Relaxed structures from a DFT study of C on Si's site next to interstitial H in Si (Fd-3m)

They can include metastable forms, forms that only their symmetry keeps from distorting, and reference structures, such as a clean host or a free molecule. Many lattices were held, and may come from another functional. Learned potentials proposed many of the starting structures, and made any amorphous part.

A supercell with the defect (1 C, 1 H and 215 Si atoms, charge +1), relaxed in r2SCAN:
217
Lattice="16.3327 0 0 0 0 16.3327 0 -16.3327 0" pbc="T T T"
Si 0.677 -15.652 0.679
Si 6.105 -15.656 0.667
Si 11.561 -15.649 0.691
Si 3.396 -12.939 0.671
Si 8.842 -12.931 0.685
Si 14.287 -12.922 0.691
Si 0.678 -10.214 0.675
Si 6.124 -10.21 0.679
Si 11.569 -10.204 0.685
Si 3.406 -7.495 0.669
Si 8.848 -7.486 0.679
Si 14.294 -7.467 0.669
Si 0.679 -4.763 0.675
Si 6.131 -4.767 0.673
Si 11.574 -4.76 0.675
Si 3.401 -2.041 0.675
Si 8.853 -2.04 0.674
Si 14.29 -2.039 0.679
Si 4.76 -14.291 2.039
Si 15.651 -14.29 2.043
Si 2.038 -11.576 2.036
Si 7.484 -11.569 2.043
Si 15.646 -8.853 2.035
Si 4.764 -8.849 2.039
Si 10.208 -8.845 2.043
Si 2.042 -6.135 2.025
Si 7.488 -6.125 2.039
Si 12.93 -6.121 2.04
Si 4.772 -3.401 2.027
Si 10.213 -3.399 2.039
Si 15.652 -3.403 2.038
Si 2.042 -0.68 2.037
Si 7.494 -0.672 2.033
Si 12.93 -0.679 2.042
Si 10.205 -14.289 2.051
Si 12.929 -11.566 2.052
Si 3.398 -15.652 3.401
Si 8.86 -15.656 3.422
Si 14.289 -15.651 3.403
Si 0.678 -12.933 3.406
Si 6.125 -12.934 3.402
Si 11.573 -12.934 3.415
Si 3.406 -10.219 3.393
Si 8.848 -10.21 3.403
Si 14.294 -10.221 3.422
Si 0.689 -7.5 3.389
Si 6.128 -7.49 3.399
Si 11.572 -7.487 3.402
Si 3.416 -4.779 3.376
Si 8.855 -4.766 3.397
Si 14.291 -4.76 3.403
Si 0.68 -2.042 3.395
Si 6.14 -2.049 3.388
Si 11.572 -2.039 3.406
Si 15.646 -6.145 4.743
Si 2.053 -3.414 4.731
Si 4.786 -0.671 4.742
Si 2.04 -14.291 4.768
Si 7.488 -14.291 4.767
Si 12.937 -14.298 4.782
Si 4.765 -11.574 4.762
Si 10.209 -11.57 4.768
Si 15.651 -11.599 4.795
Si 2.042 -8.863 4.753
Si 7.488 -8.849 4.763
Si 12.93 -8.848 4.768
Si 4.768 -6.128 4.759
Si 10.213 -6.125 4.762
Si 7.501 -3.401 4.755
Si 12.931 -3.399 4.769
Si 10.239 -0.679 4.794
Si 15.654 -0.682 4.758
Si 0.663 -15.652 6.126
Si 6.126 -15.652 6.129
Si 3.401 -12.93 6.126
Si 8.856 -12.939 6.131
Si 0.679 -10.214 6.126
Si 6.133 -10.219 6.122
Si 11.577 -10.217 6.131
Si 3.417 -7.513 6.11
Si 8.858 -7.495 6.122
Si 14.291 -7.486 6.13
Si 0.722 -4.807 6.083
Si 6.151 -4.778 6.111
Si 11.569 -4.762 6.127
Si 3.447 -2.083 6.08
Si 8.853 -2.041 6.127
Si 14.292 -2.024 6.127
Si 11.622 -15.663 6.179
Si 14.301 -12.984 6.178
Si 15.629 -3.46 7.43
Si 2.1 -0.655 7.428
Si 4.759 -14.291 7.488
Si 10.221 -14.298 7.495
Si 2.041 -11.57 7.486
Si 7.491 -11.576 7.489
Si 12.937 -11.581 7.494
Si 4.774 -8.863 7.486
Si 10.215 -8.851 7.489
Si 15.652 -8.851 7.486
Si 2.053 -6.159 7.474
Si 7.502 -6.135 7.486
Si 12.931 -6.119 7.489
Si 4.797 -3.414 7.474
Si 10.209 -3.402 7.486
Si 7.49 -0.68 7.485
Si 15.65 -14.364 7.585
Si 13.004 -0.68 7.587
Si 0.997 -2.354 8.531
Si 0.679 -12.929 8.848
Si 6.121 -12.933 8.849
Si 3.401 -10.214 8.848
Si 8.853 -10.214 8.849
Si 0.68 -7.494 8.847
Si 6.139 -7.5 8.838
Si 11.572 -7.483 8.85
Si 3.445 -4.807 8.805
Si 8.852 -4.763 8.848
Si 6.132 -2.042 8.847
Si 11.566 -2.041 8.849
Si 3.401 -15.651 8.865
Si 8.848 -15.652 8.851
Si 11.583 -12.943 8.856
Si 14.291 -10.21 8.851
Si 14.29 -4.762 8.867
Si 14.389 -15.751 9.101
H 16.079 -1.112 9.781
Si 1.941 -14.364 10.21
Si 7.485 -14.29 10.209
Si 12.931 -14.292 10.248
Si 4.733 -11.599 10.209
Si 10.214 -11.575 10.213
Si 15.646 -11.571 10.214
Si 2.042 -8.851 10.208
Si 7.492 -8.853 10.214
Si 12.929 -8.846 10.209
Si 4.784 -6.145 10.214
Si 10.239 -6.094 10.209
Si 15.654 -6.131 10.206
Si 2.097 -3.46 10.231
Si 7.49 -3.403 10.208
Si 13.003 -3.301 10.21
Si 4.769 -0.682 10.205
Si 10.21 -0.675 10.214
C 15.435 -0.463 10.425
Si 0.426 -15.751 11.471
Si 14.389 -1.788 11.47
Si 6.124 -15.651 11.571
Si 11.541 -15.63 11.592
Si 3.349 -12.984 11.559
Si 8.836 -12.922 11.573
Si 14.267 -12.903 11.593
Si 0.677 -10.21 11.569
Si 6.104 -10.221 11.565
Si 11.56 -10.198 11.573
Si 3.398 -7.486 11.569
Si 8.859 -7.467 11.566
Si 14.289 -7.486 11.571
Si 0.661 -4.762 11.57
Si 6.125 -4.76 11.569
Si 11.62 -4.711 11.56
Si 3.4 -2.024 11.568
Si 8.848 -2.039 11.57
Si 4.745 -14.298 12.923
Si 10.185 -14.273 12.947
Si 15.612 -14.292 12.929
Si 2.033 -11.581 12.922
Si 7.474 -11.565 12.931
Si 12.912 -11.546 12.948
Si 4.759 -8.848 12.93
Si 10.204 -8.835 12.932
Si 15.651 -8.846 12.93
Si 2.038 -6.119 12.929
Si 7.487 -6.121 12.93
Si 12.937 -6.107 12.923
Si 4.758 -3.399 12.929
Si 10.218 -3.395 12.925
Si 15.65 -3.301 12.857
Si 1.94 -0.68 12.856
Si 7.485 -0.679 12.93
Si 12.932 -0.64 12.928
Si 3.348 -15.663 14.237
Si 14.3 -4.712 14.24
Si 8.836 -15.649 14.299
Si 14.268 -15.63 14.319
Si 0.671 -12.943 14.277
Si 6.112 -12.935 14.287
Si 11.557 -12.919 14.303
Si 3.396 -10.217 14.283
Si 8.842 -10.204 14.291
Si 14.287 -10.198 14.3
Si 0.678 -7.483 14.288
Si 6.125 -7.487 14.288
Si 11.572 -7.474 14.288
Si 3.4 -4.762 14.291
Si 8.852 -4.76 14.286
Si 0.678 -2.041 14.294
Si 6.121 -2.039 14.288
Si 11.582 -2.034 14.278
Si 2.032 -14.298 15.639
Si 15.647 -11.575 15.646
Si 2.038 -8.852 15.645
Si 4.765 -6.125 15.647
Si 15.651 -6.094 15.621
Si 7.489 -3.399 15.647
Si 12.935 -3.395 15.642
Si 4.733 -0.679 15.621
Si 10.216 -0.674 15.644
Si 7.475 -14.289 15.655
Si 12.912 -14.273 15.675
Si 4.759 -11.57 15.651
Si 10.2 -11.561 15.66
Si 7.484 -8.845 15.652
Si 12.928 -8.836 15.656
Si 10.209 -6.121 15.651
Si 2.041 -3.402 15.651
Si 15.646 -0.675 15.65
